Relaxed structures from a DFT study of an N vacancy near the interface of Si3N4 on the polar faces of Al0.25Ga0.75N

They can include metastable forms and reference structures, such as a clean host or a free molecule. Learned potentials proposed many of the starting structures, and made any amorphous part.

A periodic cell (Al20Ga55H21N145Si50, charge -1), relaxed in r2SCAN:
291
Lattice="11.4786 0 0 -0.4415 11.4701 0 -0.3003 -0.2072 23.7841" pbc="T T T"
H 7.275 10.315 0.004
N 10.203 1.204 0.476
N 0.05 6.627 0.539
N 9.179 4.406 0.677
N 6.997 1.981 0.779
N 3.842 2.716 0.82
N 0.759 3.519 0.83
N 6.099 5.029 0.758
N 2.127 8.899 0.826
N 10.564 9.68 0.808
N 4.318 11.079 0.759
N 1.639 0.417 0.935
N 3.105 5.804 0.939
N 8.305 7.37 0.911
N 5.245 8.042 0.895
N 7.47 10.423 0.99
Ga 8.748 2.498 1.233
Al 0.408 1.68 1.347
Ga 10.143 7.854 1.317
Al 9.25 10.968 1.298
Ga 6.542 0.278 1.412
Ga 3.366 0.894 1.413
Ga 5.693 3.191 1.383
Ga 2.584 4.093 1.443
Ga 10.957 4.87 1.389
Ga 7.841 5.571 1.437
Al 4.768 6.268 1.435
Ga 1.794 7.048 1.363
Al 0.839 10.188 1.396
Ga 6.988 8.634 1.527
Ga 3.903 9.333 1.475
N 8.785 2.514 3.245
N 9.221 10.936 3.219
N 0.352 1.753 3.263
N 5.655 3.32 3.344
N 10.959 4.843 3.303
N 10.096 7.84 3.28
N 0.853 10.075 3.308
N 6.521 0.205 3.359
N 3.484 0.953 3.366
N 2.569 4.054 3.393
N 7.819 5.545 3.36
N 4.817 6.328 3.36
N 1.728 7.111 3.36
N 6.939 8.612 3.437
N 3.887 9.319 3.403
Ga 1.678 0.443 3.907
Ga 10.091 1.239 3.932
Ga 6.99 2.013 3.919
Ga 9.196 4.284 3.943
Al 3.032 5.827 3.913
Ga 10.539 9.647 3.917
Ga 3.894 2.752 3.976
Ga 0.798 3.517 3.959
Al 6.079 5.054 3.962
Ga -0.041 6.607 3.981
Ga 8.324 7.341 3.965
Al 5.206 8.078 3.999
Al 2.126 8.854 3.983
Ga 7.448 10.433 3.958
Ga 4.335 11.143 4.018
N 6.087 5.038 5.845
N 2.974 5.841 5.839
N 1.676 0.456 5.882
N 10.081 1.224 5.885
N 6.97 1.955 5.889
N 3.875 2.748 5.919
N 0.757 3.543 5.914
N 9.237 4.297 5.893
N -0.05 6.555 5.931
N 8.318 7.356 5.901
N 5.17 8.127 5.878
N 2.142 8.848 5.885
N 10.519 9.648 5.867
N 7.406 10.453 5.909
N 4.35 11.128 5.969
Al 6.527 0.211 6.52
Ga 8.744 2.495 6.505
Ga 5.649 3.254 6.525
Ga 2.55 4.049 6.522
Al 10.965 4.802 6.521
Ga 7.854 5.552 6.488
Ga 4.75 6.314 6.503
Al 1.698 7.093 6.491
Ga 10.096 7.871 6.525
Ga 6.956 8.64 6.492
Al 3.869 9.365 6.509
Ga 0.81 10.142 6.547
Ga 9.196 10.912 6.536
Ga 3.434 0.961 6.558
Ga 0.368 1.736 6.555
N 6.508 0.213 8.42
N 8.732 2.495 8.443
N 10.965 4.793 8.416
N 7.795 5.543 8.42
N 1.688 7.094 8.382
N 6.911 8.619 8.433
N 3.882 9.33 8.393
N 3.393 0.996 8.518
N 0.392 1.7 8.523
N 5.601 3.275 8.479
N 2.581 4.003 8.482
N 4.789 6.305 8.455
N 10.077 7.908 8.461
N 0.812 10.187 8.518
N 9.192 10.908 8.484
Ga 9.173 4.305 9.027
Al 6.069 5.026 9.038
Ga -0.078 6.606 9.05
Ga 8.288 7.351 9.002
Al 5.176 8.083 9.001
Ga 10.061 1.23 9.107
Ga 6.954 1.994 9.089
Al 3.868 2.751 9.104
Ga 0.809 3.518 9.142
Ga 2.982 5.814 9.097
Ga 2.119 8.855 9.119
Ga 7.403 10.407 9.066
Ga 4.282 11.128 9.062
Al 1.687 0.448 9.169
Ga 10.529 9.68 9.204
N 9.16 4.302 10.943
N 6.071 4.992 10.923
N 8.299 7.367 10.9
N 5.134 8.075 10.869
N 10.038 1.289 11.046
N 3.866 2.756 11
N 2.904 5.843 11.042
N -0.084 6.656 10.973
N 7.404 10.408 11.016
N 4.232 11.04 11
N 1.648 0.447 11.087
N 7.01 1.976 11.057
N 0.775 3.498 11.14
N 2.13 8.806 11.084
N 10.518 9.737 11.226
Ga 6.916 8.585 11.491
Ga 6.44 0.154 11.581
Al 8.759 2.573 11.584
Ga 5.635 3.22 11.632
Ga 10.92 4.875 11.552
Ga 7.807 5.606 11.56
Ga 4.733 6.27 11.552
Al 3.883 9.256 11.605
Ga 3.439 0.957 11.713
Al 0.318 1.703 11.658
Al 1.605 7.076 11.705
Ga 10.008 7.899 11.675
Ga 2.566 4.054 11.791
Ga 9.102 11.017 11.754
Ga 0.903 10.116 11.89
H 0.201 1.496 13.233
H 3.651 1.076 13.28
N 6.849 8.265 13.324
N 6.122 -0.005 13.416
N 8.944 2.93 13.392
N 4.936 6.106 13.443
N 10.724 5.24 13.473
N 7.969 5.706 13.459
N 3.987 8.687 13.549
N 1.294 7.188 13.57
N 9.816 7.828 13.586
N 5.568 3.121 13.726
N 2.928 4.251 13.659
N 9.065 -0.019 13.783
N 1.535 9.849 13.839
H 6.538 3.396 13.926
H -0.07 4.591 13.897
Si 9.091 4.565 13.936
H 4.198 9.618 13.947
Si 5.422 7.62 14.041
Si 8.17 7.37 14.052
Si 4.532 4.645 14.207
Si -0.326 6.897 14.177
H 0.419 2.673 14.295
Si 2.332 8.349 14.341
H 9.35 10.946 14.334
Si 5.655 1.317 14.466
Si 7 11.136 14.466
Si 8.866 1.7 14.566
N 0.526 3.416 14.996
N 7.296 1.346 15.146
Si 2.156 3.894 15.132
Si 0.911 10.639 15.15
N 1.526 0.847 15.384
N 9.173 4.34 15.609
N 3.374 2.732 15.714
N 5.729 7.647 15.729
N 10.709 10.646 15.653
N 4.71 0.436 15.766
N 10.099 1.842 15.788
N 6.74 10.092 15.756
N 4.7 4.836 15.934
N -0.43 6.881 15.918
Si 10.595 3.481 16.028
N 2.831 8.067 16.021
Si 3.054 1.162 16.148
Si 7.355 8.419 16.148
Si -0.087 0.831 16.184
H 9.07 5.165 16.19
N 1.934 5.264 16.25
Si 4.443 7.927 16.737
Si 5.383 10.788 16.747
Si 4.548 3.347 16.835
Si 9.775 7.866 16.848
N 1.413 10.132 16.788
H 6.442 2.065 16.89
Si 3.439 5.407 17.045
Si 0.472 5.804 16.999
Si -0.224 10.268 17.274
N 4.321 9.557 17.4
N 11.054 4.241 17.462
Si 2.582 9.179 17.465
N 5.725 2.362 17.558
H 6.834 6.067 17.704
N 2.661 1.356 17.802
N -0.074 0.396 17.925
N 4.074 6.705 17.946
N 6.924 0.093 18.004
N 9.415 6.54 17.954
N 7.133 8.71 17.965
N 10.597 8.964 18.011
N 3.51 4.016 18.051
H 2.176 0.597 18.25
N 0.649 6.728 18.468
H 8.742 2.161 18.552
Si 7.966 6.038 18.648
Si 7.447 10.308 18.69
Si 2.687 2.748 18.79
Si 10.07 3.914 18.907
Si 5.982 1.258 18.97
N 9.648 2.231 19.008
N 8.371 4.457 19.171
Si 10.585 6.559 19.225
N 2.127 8.87 19.212
Si 10.379 0.715 19.304
N 9.028 10.68 19.394
Si 6.531 8.118 19.535
Si 10.207 9.342 19.632
Si 4.296 6.287 19.666
N 5.019 -0.043 19.793
N 1.297 3.038 19.806
Si 1.638 7.272 19.801
N 10.932 5.004 19.938
N 3.795 2.337 20.013
N 5.45 4.912 20.014
N 2.6 5.865 20.141
N 7.519 6.865 20.123
N 4.923 7.929 20.12
N 6.678 9.749 20.14
N 6.421 2.488 20.195
N 9.941 7.792 20.231
Si 7.126 4.068 20.266
N 2.179 0.325 20.36
Si 1.131 4.668 20.454
Si 1.761 10.071 20.479
Si 3.812 0.763 20.634
Si 4.92 3.378 20.599
Si 4.827 9.741 20.635
N 0.029 9.895 20.663
Si 1.158 1.608 20.896
N 11.016 0.957 21.012
H -0.301 10.727 21.159
Si 8.71 7.382 21.334
N 0.753 7.361 21.443
H 0.241 8.246 21.432
N 3.189 9.883 21.536
Si 7.297 10.102 21.742
N 8.394 0.295 22.004
N 7.367 4.32 22.02
N 0.789 4.827 22.178
N 9.558 6.031 22.231
N 8.229 8.761 22.19
N 5.576 10.166 22.241
H 7.585 0.832 22.34
N 4.106 0.95 22.32
N 4.542 3.652 22.264
Si 9.826 1.269 22.368
N 1.692 2.303 22.388
N 10.122 3.043 22.383
H 5.503 6.151 22.391
Si -0.146 6.24 22.493
Si 8.971 4.409 22.682
Si 5.79 4.756 22.783
Si 4.091 10.836 22.791
Si 3.447 2.421 22.877
Si 0.388 3.35 22.887
H 1.898 8.666 23.588
H 10.202 9.446 23.567
H 7.947 7.322 23.684
H 4.975 7.89 23.657

A periodic cell (Al20Ga55H21N145Si50, charge -1), relaxed in r2SCAN:
291
Lattice="11.4786 0 0 -0.4415 11.4701 0 -0.3003 -0.2072 23.7841" pbc="T T T"
H 7.241 10.33 0.027
N 10.186 1.217 0.472
N 0.024 6.645 0.525
N 9.158 4.421 0.674
N 6.978 1.99 0.783
N 3.809 2.73 0.837
N 0.734 3.544 0.82
N 6.076 5.04 0.771
N 2.116 8.91 0.828
N 10.553 9.693 0.809
N 4.281 11.101 0.789
N 1.624 0.429 0.941
N 3.09 5.819 0.937
N 8.293 7.382 0.913
N 5.233 8.056 0.906
N 7.456 10.435 1.008
Ga 8.734 2.508 1.23
Al 0.394 1.696 1.337
Ga 10.13 7.867 1.317
Al 9.242 10.982 1.3
Ga 6.52 0.288 1.42
Ga 3.344 0.91 1.439
Ga 5.673 3.199 1.387
Ga 2.562 4.113 1.448
Ga 10.937 4.89 1.385
Ga 7.824 5.583 1.438
Al 4.753 6.281 1.443
Ga 1.776 7.06 1.354
Al 0.831 10.199 1.401
Ga 6.979 8.641 1.536
Ga 3.891 9.343 1.489
N 8.789 2.516 3.244
N 9.228 10.939 3.221
N 0.359 1.761 3.259
N 5.66 3.323 3.35
N 10.963 4.85 3.3
N 10.103 7.845 3.28
N 0.863 10.078 3.314
N 6.525 0.208 3.368
N 3.489 0.958 3.384
N 2.575 4.062 3.396
N 7.824 5.55 3.362
N 4.823 6.332 3.365
N 1.736 7.117 3.359
N 6.948 8.615 3.445
N 3.897 9.323 3.416
Ga 1.683 0.447 3.913
Ga 10.1 1.242 3.929
Ga 6.997 2.014 3.922
Ga 9.203 4.287 3.94
Al 3.042 5.833 3.916
Ga 10.549 9.65 3.92
Ga 3.901 2.758 3.982
Ga 0.805 3.521 3.954
Al 6.087 5.058 3.966
Ga -0.03 6.612 3.98
Ga 8.335 7.345 3.968
Al 5.218 8.08 4.008
Al 2.139 8.857 3.99
Ga 7.457 10.436 3.961
Ga 4.344 11.145 4.033
N 3.011 5.838 5.842
N 1.707 0.45 5.885
N 10.111 1.214 5.882
N 6.997 1.947 5.893
N 3.905 2.743 5.923
N 0.79 3.535 5.908
N 9.266 4.291 5.89
N 6.115 5.037 5.851
N -0.015 6.552 5.93
N 8.348 7.353 5.904
N 5.204 8.124 5.886
N 2.179 8.845 5.893
N 10.549 9.643 5.871
N 7.434 10.448 5.912
N 4.382 11.12 5.984
Al 6.562 0.201 6.533
Ga 0.399 1.728 6.548
Ga 8.774 2.484 6.498
Ga 5.681 3.249 6.526
Ga 2.584 4.045 6.52
Al 11 4.794 6.507
Ga 7.885 5.549 6.488
Ga 4.787 6.317 6.516
Al 1.737 7.088 6.489
Ga 10.128 7.865 6.525
Ga 6.989 8.636 6.502
Al 3.91 9.356 6.53
Ga 0.845 10.134 6.548
Ga 9.223 10.902 6.539
Ga 3.467 0.955 6.562
N 6.564 0.192 8.437
N 8.781 2.471 8.435
N 11.026 4.774 8.396
N 7.849 5.532 8.421
N 1.756 7.081 8.377
N 6.97 8.61 8.441
N 3.954 9.31 8.42
N 3.448 0.984 8.523
N 0.444 1.681 8.514
N 5.653 3.264 8.479
N 2.64 3.993 8.479
N 4.853 6.308 8.472
N 10.133 7.893 8.462
N 0.873 10.17 8.517
N 9.232 10.886 8.488
Ga 9.234 4.283 8.993
Al 6.123 5.014 9.039
Ga -0.01 6.586 9.021
Ga 8.339 7.345 9.006
Ga 10.116 1.205 9.096
Ga 7.003 1.979 9.087
Al 3.924 2.739 9.106
Ga 0.87 3.497 9.125
Ga 3.052 5.801 9.099
Al 5.26 8.075 9.053
Ga 2.187 8.839 9.122
Ga 7.452 10.381 9.107
Ga 4.337 11.116 9.078
Al 1.744 0.432 9.165
Ga 10.586 9.671 9.195
N 9.248 4.259 10.899
N 6.141 4.976 10.922
N 0.024 6.619 10.937
N 8.379 7.346 10.904
N 5.276 8.069 10.944
N 10.11 1.248 11.032
N 3.935 2.742 11.003
N 3.011 5.825 11.043
N 4.301 11.029 11.016
N 1.719 0.423 11.078
N 7.069 1.959 11.055
N 0.859 3.464 11.117
N 2.232 8.783 11.086
N 7.463 10.373 11.074
N 10.596 9.726 11.208
Al 8.833 2.532 11.542
Ga 11.006 4.839 11.504
Ga 7.903 5.56 11.503
Ga 6.499 0.147 11.608
Al 0.387 1.675 11.646
Ga 5.701 3.212 11.636
Ga 4.831 6.262 11.589
Ga 10.122 7.87 11.605
Ga 7.06 8.545 11.647
Al 3.985 9.245 11.634
Ga 3.499 0.944 11.719
Al 1.708 7.05 11.681
Ga 2.638 4.039 11.786
Ga 9.168 10.992 11.775
Ga 0.987 10.089 11.877
H 0.284 1.465 13.221
H 3.675 1.1 13.286
N 9.053 2.85 13.332
N 6.122 0.031 13.441
N 10.849 5.155 13.423
N 8.097 5.596 13.371
N 5.059 6.11 13.489
N 1.442 7.136 13.547
N 10.01 7.752 13.475
N 7.117 8.181 13.543
N 4.145 8.679 13.581
N 5.597 3.148 13.745
N 2.969 4.287 13.659
N 9.051 -0.04 13.817
H 0.04 4.491 13.84
N 1.634 9.812 13.812
Si 9.209 4.467 13.868
H 6.565 3.426 13.953
H 4.323 9.617 13.979
Si -0.176 6.815 14.107
Si 8.484 7.145 14.091
Si 5.595 7.596 14.12
Si 4.566 4.665 14.229
H 0.494 2.609 14.319
Si 2.449 8.32 14.317
H 9.346 10.926 14.374
Si 5.665 1.37 14.481
Si 6.985 11.197 14.508
Si 8.903 1.692 14.56
N 0.579 3.365 15.01
N 7.316 1.41 15.148
Si 2.178 3.924 15.126
Si 0.933 10.569 15.11
N 1.563 0.772 15.389
N 9.203 4.235 15.539
N 10.701 10.62 15.504
N 3.371 2.766 15.717
N 4.687 0.507 15.787
N 10.142 1.802 15.77
N -0.427 6.829 15.827
N 5.843 7.679 15.827
N 6.597 10.227 15.822
Si 10.634 3.435 16.019
N 4.687 4.874 15.96
N 2.904 8.029 15.997
Si -0.067 0.764 16.144
Si 3.04 1.199 16.15
H 9.009 5.054 16.103
N 1.919 5.289 16.235
Si 9.415 7.529 16.4
Si 7.217 8.692 16.384
N 1.285 9.956 16.734
Si 4.473 7.957 16.773
Si 5.276 10.892 16.8
Si 4.513 3.39 16.862
H 6.41 2.123 16.964
Si 0.444 5.819 16.956
Si 3.408 5.45 17.054
Si -0.381 10.119 17.131
N 11.037 4.25 17.439
Si 2.531 9.139 17.447
N 4.252 9.603 17.396
N 5.672 2.416 17.61
H 6.661 6.04 17.735
N 2.586 1.382 17.795
N 9.233 6.461 17.794
N 10.226 8.893 17.759
N -0.135 0.278 17.853
N 4.057 6.736 17.97
N 6.833 0.167 18.067
N 3.45 4.048 18.059
N 6.978 8.832 18.09
H 2.01 0.648 18.182
N 0.552 6.793 18.397
H 8.742 2.14 18.455
Si 7.83 6.002 18.622
Si 2.626 2.772 18.794
Si 7.328 10.4 18.795
N 9.636 2.226 18.935
Si 10.016 3.923 18.869
Si 5.889 1.309 19.03
Si 10.454 6.597 19.061
Si 10.347 0.694 19.241
N 8.294 4.444 19.178
N 2.091 8.862 19.19
Si 10.064 9.311 19.419
N 8.938 10.71 19.37
Si 6.453 8.159 19.618
Si 4.221 6.317 19.692
N 4.942 -0.023 19.831
N 1.226 3.059 19.799
Si 1.528 7.296 19.772
N 10.848 5.063 19.866
N 3.736 2.349 20.016
N 5.371 4.935 20.046
N 2.496 5.894 20.101
N 7.442 6.868 20.106
N 9.832 7.788 20.115
N 4.846 7.953 20.175
N 6.591 9.793 20.229
N 6.346 2.509 20.254
Si 7.063 4.077 20.296
N 2.1 0.342 20.364
Si 1.034 4.7 20.414
N -0.071 9.893 20.427
Si 1.672 10.082 20.422
Si 4.843 3.403 20.628
Si 3.727 0.773 20.659
Si 4.741 9.766 20.688
Si 1.086 1.625 20.893
N 10.951 0.961 20.985
H -0.44 10.692 20.954
Si 8.661 7.387 21.296
N 0.651 7.408 21.41
H 0.101 8.268 21.357
N 3.095 9.911 21.542
Si 7.23 10.108 21.807
N 8.338 0.298 22.04
N 7.316 4.344 22.039
N 0.714 4.853 22.14
N 9.508 6.053 22.212
N 8.177 8.75 22.184
N 4.03 0.967 22.342
N 4.474 3.675 22.29
N 5.491 10.168 22.304
H 7.542 0.842 22.397
Si 9.784 1.274 22.354
N 1.634 2.324 22.384
N 10.074 3.055 22.371
H 5.445 6.169 22.414
Si -0.205 6.271 22.47
Si 8.929 4.428 22.678
Si 5.738 4.774 22.799
Si 4.007 10.854 22.821
Si 3.385 2.438 22.898
Si 0.339 3.379 22.876
H 1.892 8.686 23.59
H 10.202 9.46 23.568
H 7.939 7.338 23.684
H 4.964 7.912 23.669

A periodic cell (Al20Ga55H21N145Si50, charge +2, net moment 1 μB), relaxed in r2SCAN:
291
Lattice="11.4786 0 0 -0.4415 11.4701 0 -0.3003 -0.2072 23.7841" pbc="T T T"
H 7.262 10.315 0.019
N 10.194 1.207 0.47
N 0.037 6.637 0.536
N 9.17 4.413 0.68
N 6.985 1.985 0.777
N 3.827 2.722 0.832
N 0.745 3.53 0.832
N 6.086 5.032 0.768
N 2.124 8.905 0.83
N 10.558 9.685 0.812
N 4.298 11.088 0.774
N 8.297 7.374 0.918
N 5.239 8.048 0.902
N 1.633 0.426 0.953
N 3.087 5.808 0.996
N 7.462 10.426 1.002
Ga 8.735 2.502 1.241
Ga 10.129 7.865 1.329
Al 9.244 10.972 1.307
Ga 6.535 0.283 1.422
Ga 3.365 0.898 1.439
Al 0.39 1.688 1.351
Ga 5.688 3.192 1.398
Ga 10.942 4.878 1.4
Ga 7.835 5.576 1.449
Ga 1.758 7.076 1.381
Al 0.832 10.188 1.406
Ga 2.56 4.067 1.463
Al 4.789 6.282 1.454
Ga 6.985 8.638 1.543
Ga 3.9 9.339 1.491
N 8.788 2.516 3.249
N 9.225 10.937 3.227
N 0.357 1.757 3.265
N 10.961 4.847 3.311
N 10.099 7.843 3.289
N 0.859 10.078 3.315
N 6.524 0.207 3.368
N 3.486 0.957 3.381
N 5.658 3.322 3.355
N 2.573 4.063 3.401
N 7.82 5.548 3.37
N 4.814 6.328 3.367
N 1.735 7.112 3.365
N 3.894 9.322 3.415
N 6.944 8.612 3.45
Ga 1.681 0.446 3.919
Ga 10.094 1.241 3.935
Ga 6.996 2.012 3.927
Al 3.037 5.83 3.937
Ga 10.543 9.65 3.925
Ga 3.903 2.753 3.986
Ga 0.797 3.518 3.965
Ga 9.197 4.286 3.951
Al 6.085 5.054 3.974
Ga -0.041 6.61 3.991
Ga 8.329 7.344 3.977
Al 5.213 8.084 4.013
Al 2.137 8.862 3.993
Ga 7.453 10.435 3.965
Ga 4.343 11.145 4.031
N 1.692 0.456 5.89
N 10.098 1.224 5.888
N 6.985 1.954 5.897
N 3.89 2.748 5.927
N 0.775 3.541 5.918
N 9.25 4.298 5.904
N 6.102 5.042 5.861
N 2.993 5.842 5.853
N -0.031 6.558 5.942
N 8.334 7.357 5.918
N 5.19 8.127 5.894
N 2.162 8.848 5.895
N 10.537 9.647 5.88
N 7.421 10.451 5.921
N 4.366 11.126 5.983
Al 6.545 0.21 6.524
Ga 8.759 2.492 6.502
Ga 5.666 3.252 6.525
Ga 2.567 4.047 6.524
Al 10.983 4.8 6.516
Ga 7.871 5.555 6.495
Ga 4.769 6.318 6.514
Al 1.719 7.095 6.495
Ga 10.111 7.871 6.53
Ga 6.976 8.64 6.502
Al 3.89 9.364 6.521
Ga 0.831 10.142 6.545
Ga 9.212 10.913 6.531
Ga 3.451 0.959 6.559
Ga 0.385 1.734 6.551
N 6.536 0.209 8.432
N 8.758 2.488 8.447
N 10.997 4.786 8.417
N 7.824 5.546 8.445
N 1.725 7.091 8.389
N 3.92 9.323 8.415
N 3.424 0.994 8.526
N 0.421 1.694 8.526
N 5.627 3.271 8.486
N 2.612 4.001 8.489
N 4.819 6.31 8.476
N 10.104 7.904 8.485
N 6.946 8.617 8.459
N 0.85 10.185 8.523
N 9.216 10.907 8.487
Ga 9.207 4.292 9
Al 6.09 5.019 9.027
Ga -0.037 6.596 9.022
Ga 8.315 7.354 9.009
Al 5.215 8.083 9.019
Ga 10.094 1.227 9.097
Ga 6.98 1.99 9.081
Al 3.897 2.746 9.099
Ga 0.843 3.507 9.126
Ga 3.017 5.808 9.092
Ga 2.155 8.852 9.114
Ga 7.432 10.41 9.066
Ga 4.31 11.128 9.061
Al 1.721 0.448 9.166
Ga 10.565 9.693 9.175
N 9.207 4.284 10.931
N 6.1 4.981 10.926
N 5.207 8.074 10.917
N 10.08 1.28 11.043
N 3.898 2.753 11.008
N -0.02 6.637 10.959
N 8.34 7.363 10.957
N 7.441 10.41 11.037
N 4.269 11.039 11.008
N 1.693 0.447 11.098
N 7.041 1.971 11.062
N 0.818 3.489 11.136
N 2.96 5.834 11.054
N 2.183 8.795 11.09
N 10.569 9.751 11.213
Ga 10.97 4.855 11.517
Ga 7.846 5.546 11.472
Ga 6.962 8.615 11.506
Ga 6.469 0.159 11.585
Al 8.795 2.55 11.561
Ga 5.665 3.208 11.623
Ga 4.779 6.263 11.559
Ga 10.123 7.913 11.563
Al 3.93 9.262 11.608
Ga 3.481 0.954 11.713
Al 0.355 1.697 11.656
Al 1.667 7.066 11.688
Ga 2.603 4.042 11.771
Ga 9.143 11.021 11.752
Ga 0.96 10.117 11.868
H 0.234 1.505 13.236
H 3.748 1.11 13.292
N 6.122 -0.023 13.423
N 8.978 2.911 13.367
N 8.029 5.669 13.427
N 6.98 8.264 13.441
N 10.771 5.215 13.451
N 5.013 6.097 13.464
N 9.93 7.822 13.52
N 1.365 7.153 13.571
Si 8.344 7.299 13.65
N 4.078 8.675 13.569
N 5.579 3.129 13.742
N 2.955 4.265 13.673
N 9.059 -0.019 13.792
N 1.595 9.822 13.818
H 6.553 3.385 13.947
Si 9.156 4.52 13.913
H -0.032 4.553 13.874
H 4.273 9.615 13.957
Si -0.247 6.845 14.136
Si 5.492 7.599 14.071
Si 4.568 4.642 14.227
H 0.438 2.658 14.293
Si 2.397 8.335 14.328
H 9.358 10.956 14.344
Si 5.639 1.322 14.44
Si 6.999 11.175 14.476
Si 8.872 1.7 14.557
N 0.531 3.406 14.996
N 7.29 1.373 15.131
Si 2.139 3.93 15.143
Si 0.918 10.595 15.115
N 1.543 0.799 15.378
N 10.694 10.633 15.547
N 9.175 4.305 15.583
N 3.34 2.772 15.728
N 4.688 0.477 15.765
N 10.108 1.827 15.775
N 5.805 7.639 15.773
N 6.679 10.162 15.789
N 4.692 4.859 15.95
N 10.996 6.845 15.87
Si 10.598 3.457 16.03
N 2.878 8.033 16
Si -0.086 0.8 16.144
Si 3.042 1.18 16.135
H 9.02 5.101 16.189
N 1.906 5.295 16.248
Si 7.18 8.583 16.317
N 1.319 10 16.748
Si 9.688 7.679 16.763
Si 4.452 7.928 16.758
Si 5.318 10.863 16.776
H 6.424 2.097 16.926
Si 4.537 3.377 16.856
Si 0.441 5.792 17.006
Si 3.411 5.431 17.054
Si -0.325 10.2 17.173
N 4.295 9.575 17.375
N 11.035 4.245 17.457
Si 2.554 9.152 17.454
N 5.691 2.385 17.58
H 6.764 6.049 17.722
N 2.612 1.364 17.784
N 10.299 8.944 17.814
N -0.116 0.321 17.871
N 9.332 6.473 17.923
N 6.867 0.135 18.028
N 3.465 4.027 18.045
N 4.071 6.714 17.955
N 7.103 8.775 18.031
H 2.036 0.631 18.174
N 0.573 6.778 18.434
H 8.749 2.138 18.494
Si 7.889 5.995 18.67
Si 2.656 2.745 18.795
Si 7.381 10.378 18.753
Si 10.046 3.898 18.909
Si 5.915 1.285 19.009
N 9.649 2.216 18.963
N 8.342 4.435 19.197
Si 10.532 6.542 19.21
N 2.119 8.856 19.185
Si 10.371 0.7 19.279
N 8.979 10.697 19.373
Si 10.101 9.321 19.52
Si 6.502 8.137 19.599
Si 4.271 6.293 19.682
N 4.974 -0.048 19.801
N 1.276 3.04 19.812
Si 1.587 7.283 19.79
N 10.913 5.005 19.92
N 3.794 2.325 19.982
N 5.414 4.913 20.016
N 2.548 5.873 20.108
N 7.483 6.863 20.127
N 4.889 7.939 20.131
N 6.387 2.485 20.231
N 9.878 7.789 20.171
N 6.636 9.771 20.18
Si 7.105 4.045 20.303
N 2.138 0.332 20.352
Si 1.722 10.076 20.43
Si 1.111 4.67 20.458
N -0.025 9.898 20.46
Si 3.77 0.757 20.645
Si 4.883 3.385 20.616
Si 4.777 9.753 20.661
Si 1.122 1.606 20.906
N 10.985 0.946 20.998
H -0.377 10.717 20.975
Si 8.686 7.385 21.338
N 0.695 7.381 21.412
H 0.163 8.252 21.381
N 3.134 9.893 21.527
Si 7.256 10.112 21.782
N 8.359 0.3 22.015
N 7.343 4.325 22.037
N 0.771 4.841 22.177
N 9.541 6.039 22.218
N 8.202 8.763 22.182
N 4.068 0.955 22.325
N 4.497 3.665 22.273
N 5.525 10.162 22.264
H 7.557 0.845 22.357
Si 9.801 1.266 22.374
N 1.662 2.305 22.392
N 10.105 3.048 22.374
H 5.47 6.15 22.396
Si -0.171 6.254 22.497
Si 8.953 4.413 22.691
Si 5.764 4.759 22.799
Si 4.045 10.842 22.81
Si 3.418 2.421 22.895
Si 0.362 3.359 22.89
H 1.898 8.675 23.592
H 10.2 9.452 23.572
H 7.936 7.323 23.691
H 4.976 7.905 23.666
